Relaxed structures: F-43m ZnSe(111)A on P-421m BaS3(100)

4 cells of ZnSe(111)A on 2 of BaS3(100), with [10-1] along [01-1]; the film is strained by +4.3% and −0.6% in the plane and −0.9% along its normal. The learned potential PET-MAD placed the film on the substrate, for up to three pairs of terminations. DFT then relaxed up to 6 Å on each side of the interface, with the rest of the substrate held and the rest of the film rigid, and the same atoms of each slab alone.

The interface (12 Ba, 36 S, 28 Se and 28 Zn atoms), relaxed in r2SCAN+rVV10:
104
Lattice="4.1638 6.8689 0 -4.1638 6.8689 0 0 0 56" pbc="T T F"
S -2.028 8.303 6.759
S 2.135 8.303 6.759
S -0.908 7.006 7.895
S 3.255 7.006 7.895
Ba -0.02 3.363 8.23
Ba -0.02 10.231 8.23
S -2.027 5.71 9.146
S 2.137 5.71 9.146
S -2.176 9.037 10.302
S 1.987 9.037 10.302
S 0.856 3.409 11.528
Ba -0.027 6.821 11.46
S 0.856 10.277 11.528
Ba -0.027 13.69 11.46
S -2.177 4.665 12.721
S 1.986 4.665 12.721
S -1.986 8.1 13.694
S 2.177 8.1 13.694
Ba 0 3.434 14.925
S -0.864 6.869 14.925
S 3.3 6.869 14.925
Ba 0 10.303 14.925
S -1.987 5.638 16.155
S 2.177 5.638 16.155
S -2.177 9.072 17.128
S 1.987 9.072 17.128
Ba 0 0 18.359
S 0.864 3.434 18.359
Ba 0 6.869 18.359
S 0.864 10.303 18.359
S -2.177 4.665 19.59
S 1.986 4.665 19.59
S -1.986 8.1 20.563
S 2.177 8.1 20.563
Ba -0.001 3.432 21.791
S -0.887 6.84 21.79
S 3.332 6.87 21.774
Ba 0.011 10.28 21.822
S -2.025 5.61 23.03
S 2.216 5.634 23.014
S -2.176 9.166 23.932
S 2.035 9.049 24.102
Ba -0.032 6.884 25.104
S 0.874 3.533 25.191
Ba -4.071 6.867 25.206
S 0.889 10.244 25.387
S 1.973 4.758 26.463
S -2.148 4.63 26.6
Se -1.952 8.083 27.313
Zn 2.157 3.639 28.549
Zn -2.029 3.946 28.891
Zn -0.117 7.436 29.068
Zn -3.78 7.453 29.095
Se 2.216 6.359 29.429
Se 0.069 2.931 29.688
Se 0.086 9.789 29.704
Se -1.954 6.117 30.012
Zn 2.203 6.415 31.971
Zn 0.1 2.974 32.153
Zn 0.129 9.84 32.165
Zn -1.965 6.364 32.38
Se 0.116 5.287 32.934
Se -1.966 8.721 32.934
Se 2.198 8.721 32.934
Se 0.116 12.156 32.934
Zn 0.116 5.254 35.381
Zn -1.965 8.688 35.381
Zn 2.198 8.688 35.381
Zn 0.116 12.123 35.381
Se 0.116 0.708 36.162
Se -1.966 4.142 36.162
Se 2.198 4.142 36.162
Se 0.116 7.577 36.162
Zn 0.116 0.674 38.609
Zn -1.966 4.109 38.609
Zn 2.198 4.109 38.609
Zn 0.116 7.543 38.609
Se 0.116 2.997 39.39
Se -1.966 6.432 39.39
Se 2.198 6.432 39.39
Se 0.116 9.866 39.39
Zn 0.116 2.964 41.837
Zn -1.965 6.398 41.837
Zn 2.198 6.399 41.837
Zn 0.116 9.833 41.837
Se 0.116 5.287 42.618
Se -1.966 8.721 42.618
Se 2.198 8.721 42.618
Se 0.116 12.156 42.618
Zn 0.09 5.3 45.071
Zn -1.97 8.751 45.055
Zn 2.194 8.763 45.073
Zn 0.132 12.17 45.07
Se -1.973 4.206 45.825
Se 2.193 4.228 45.848
Se 0.101 0.763 45.857
Se 0.12 7.633 45.855
Zn 0.58 1.052 48.224
Zn 2.188 3.761 48.236
Zn -0.367 7.918 48.22
Zn -1.976 4.228 48.279
Se 0.091 3.152 49.21
Se -1.976 6.504 49.239
Se 0.122 10.02 49.206

The strained slab of F-43m ZnSe(111)A alone (28 Se and 28 Zn atoms), relaxed in r2SCAN+rVV10:
56
Lattice="4.1638 6.8689 0 -4.1638 6.8689 0 0 0 35.84" pbc="T T F"
Se -1.965 8.679 6.917
Zn 0.411 0.775 8.427
Zn 2.199 3.839 8.417
Zn -0.184 7.642 8.431
Se 2.195 6.377 8.955
Zn -1.968 3.994 9.313
Se 0.106 2.954 9.513
Se -1.97 6.322 9.516
Se 0.124 9.82 9.517
Zn 2.198 6.408 11.552
Zn 0.111 2.96 11.935
Zn -1.965 6.377 11.943
Zn 0.122 9.827 11.938
Se 0.116 5.285 12.618
Se -1.966 8.72 12.618
Se 2.198 8.72 12.618
Se 0.116 12.154 12.618
Zn 0.117 5.252 15.066
Zn -1.965 8.686 15.066
Zn 2.199 8.686 15.066
Zn 0.117 12.121 15.066
Se 0.116 0.706 15.846
Se -1.966 4.14 15.846
Se 2.198 4.14 15.846
Se 0.116 7.575 15.846
Zn 0.117 0.673 18.294
Zn -1.965 4.107 18.294
Zn 2.199 4.107 18.294
Zn 0.117 7.541 18.294
Se 0.116 2.995 19.074
Se -1.966 6.43 19.074
Se 2.198 6.43 19.074
Se 0.116 9.864 19.074
Zn 0.117 2.962 21.522
Zn -1.965 6.397 21.522
Zn 2.199 6.397 21.522
Zn 0.117 9.831 21.522
Se 0.116 5.285 22.303
Se -1.966 8.72 22.303
Se 2.198 8.72 22.303
Se 0.116 12.154 22.303
Zn -1.97 8.749 24.739
Zn 0.09 5.298 24.755
Zn 2.195 8.761 24.758
Zn 0.133 12.168 24.754
Se 0.101 0.761 25.541
Se -1.973 4.204 25.509
Se 2.194 4.226 25.532
Se 0.12 7.631 25.539
Zn 0.58 1.05 27.909
Zn 2.188 3.759 27.921
Zn -0.367 7.917 27.905
Zn -1.976 4.226 27.964
Se 0.092 3.15 28.894
Se -1.976 6.502 28.923
Se 0.122 10.018 28.891

The interface (12 Ba, 36 S, 28 Se and 28 Zn atoms), relaxed in r2SCAN+rVV10:
104
Lattice="4.1638 6.8689 0 -4.1638 6.8689 0 0 0 56" pbc="T T F"
S -2.028 8.303 6.78
S 2.135 8.303 6.78
S -0.908 7.006 7.916
S 3.255 7.006 7.916
Ba -0.02 3.363 8.251
Ba -0.02 10.231 8.251
S -2.027 5.71 9.167
S 2.137 5.71 9.167
S -2.176 9.037 10.322
S 1.987 9.037 10.322
S 0.856 3.409 11.549
Ba -0.027 6.821 11.481
S 0.856 10.277 11.549
Ba -0.027 13.69 11.481
S -2.177 4.665 12.742
S 1.986 4.665 12.742
S -1.986 8.1 13.715
S 2.177 8.1 13.715
Ba 0 3.434 14.945
S -0.864 6.869 14.945
S 3.3 6.869 14.945
Ba 0 10.303 14.945
S -1.987 5.638 16.176
S 2.177 5.638 16.176
S -2.177 9.072 17.149
S 1.987 9.072 17.149
Ba 0 0 18.38
S 0.864 3.434 18.38
Ba 0 6.869 18.38
S 0.864 10.303 18.38
S -2.177 4.665 19.611
S 1.986 4.665 19.611
S -1.986 8.1 20.584
S 2.177 8.1 20.584
S 3.329 6.821 21.739
Ba 0.011 3.455 21.827
S -0.86 6.887 21.842
Ba 0.008 10.245 21.804
S -1.997 5.634 23.038
S 2.179 5.619 22.978
S 1.782 8.974 24.248
S -2.098 9.056 24.227
Ba 4.128 6.819 24.951
S 0.753 3.505 25.162
S 0.826 10.48 25.303
S 1.833 4.928 26.249
S -2.023 4.839 26.346
Ba -0.153 7.59 26.457
Zn 1.592 4.394 28.512
Zn -2.275 4.407 28.607
Zn -0.322 1.087 28.989
Se -2.325 8.902 28.954
Se 1.678 8.908 29.019
Se -0.34 12.396 29.113
Se -0.32 5.695 29.206
Zn -2.381 8.91 31.447
Zn 1.723 8.91 31.497
Zn -0.333 5.482 31.593
Zn -0.337 12.364 31.567
Se -0.325 3.127 32.282
Se -2.42 6.605 32.319
Se 1.753 6.6 32.33
Se -0.336 10.024 32.291
Zn -0.331 3.109 34.751
Zn -2.413 6.543 34.751
Zn 1.751 6.543 34.751
Zn -0.331 9.978 34.751
Se -0.332 0.786 35.532
Se -2.414 4.221 35.532
Se 1.75 4.221 35.532
Se -0.332 7.655 35.532
Zn -0.331 0.819 37.98
Zn -2.413 4.254 37.98
Zn 1.751 4.254 37.98
Zn -0.331 7.688 37.98
Se -0.332 5.365 38.76
Se -2.414 8.8 38.76
Se 1.75 8.8 38.76
Se -0.332 12.234 38.76
Zn -0.331 5.399 41.208
Zn -2.413 8.833 41.208
Zn 1.751 8.833 41.208
Zn -0.331 12.267 41.208
Se -0.332 3.076 41.988
Se -2.414 6.51 41.988
Se 1.75 6.51 41.988
Se -0.332 9.945 41.988
Zn -0.331 3.109 44.436
Zn -2.413 6.543 44.436
Zn 1.751 6.543 44.436
Zn -0.331 9.978 44.436
Se -0.329 0.776 45.166
Se 1.749 4.202 45.16
Se -0.336 7.645 45.166
Se -2.417 4.217 45.314
Zn -0.188 0.805 47.6
Zn 1.741 3.974 47.578
Zn -0.48 7.665 47.597
Zn -2.442 4.216 47.798
Se -0.252 5.301 48.502
Se 1.755 8.681 48.451
Se -0.443 12.187 48.507
Se -2.412 8.689 48.605
Zn 1.725 6.432 49.221

The strained slab of F-43m ZnSe(111)A alone (28 Se and 28 Zn atoms), relaxed in r2SCAN+rVV10:
56
Lattice="4.1638 6.8689 0 -4.1638 6.8689 0 0 0 33.6" pbc="T T F"
Zn -0.341 1.15 6.688
Zn -2.263 4.359 6.677
Zn 1.594 4.365 6.68
Se -2.309 8.888 6.736
Se 1.627 8.885 6.734
Se -0.338 5.742 6.756
Se -0.336 12.402 6.783
Zn -0.335 5.503 9.197
Zn -2.409 8.922 9.188
Zn 1.737 8.922 9.186
Zn -0.335 12.361 9.27
Se -0.337 3.164 10.003
Se -2.417 6.601 10.014
Se 1.745 6.6 10.014
Se -0.337 10.026 10.011
Zn -0.335 3.128 12.453
Zn -2.417 6.563 12.453
Zn 1.747 6.563 12.453
Zn -0.335 9.997 12.453
Se -0.336 0.806 13.234
Se -2.417 4.24 13.234
Se 1.746 4.24 13.234
Se -0.336 7.675 13.234
Zn -0.335 0.839 15.681
Zn -2.417 4.273 15.681
Zn 1.747 4.273 15.681
Zn -0.335 7.708 15.681
Se -0.336 5.385 16.462
Se -2.417 8.819 16.462
Se 1.746 8.819 16.462
Se -0.336 12.254 16.462
Zn -0.335 5.418 18.91
Zn -2.417 8.853 18.91
Zn 1.747 8.853 18.91
Zn -0.335 12.287 18.91
Se -0.336 3.095 19.69
Se -2.417 6.53 19.69
Se 1.746 6.53 19.69
Se -0.336 9.964 19.69
Zn -0.335 3.128 22.138
Zn -2.417 6.563 22.138
Zn 1.747 6.563 22.138
Zn -0.335 9.997 22.138
Se -0.333 0.795 22.868
Se 1.745 4.222 22.862
Se -0.34 7.664 22.868
Se -2.421 4.237 23.016
Zn -0.191 0.825 25.302
Zn 1.737 3.994 25.28
Zn -0.484 7.685 25.299
Zn -2.446 4.235 25.5
Se -0.256 5.321 26.204
Se 1.751 8.7 26.153
Se -0.447 12.206 26.209
Se -2.416 8.709 26.307
Zn 1.722 6.452 26.923
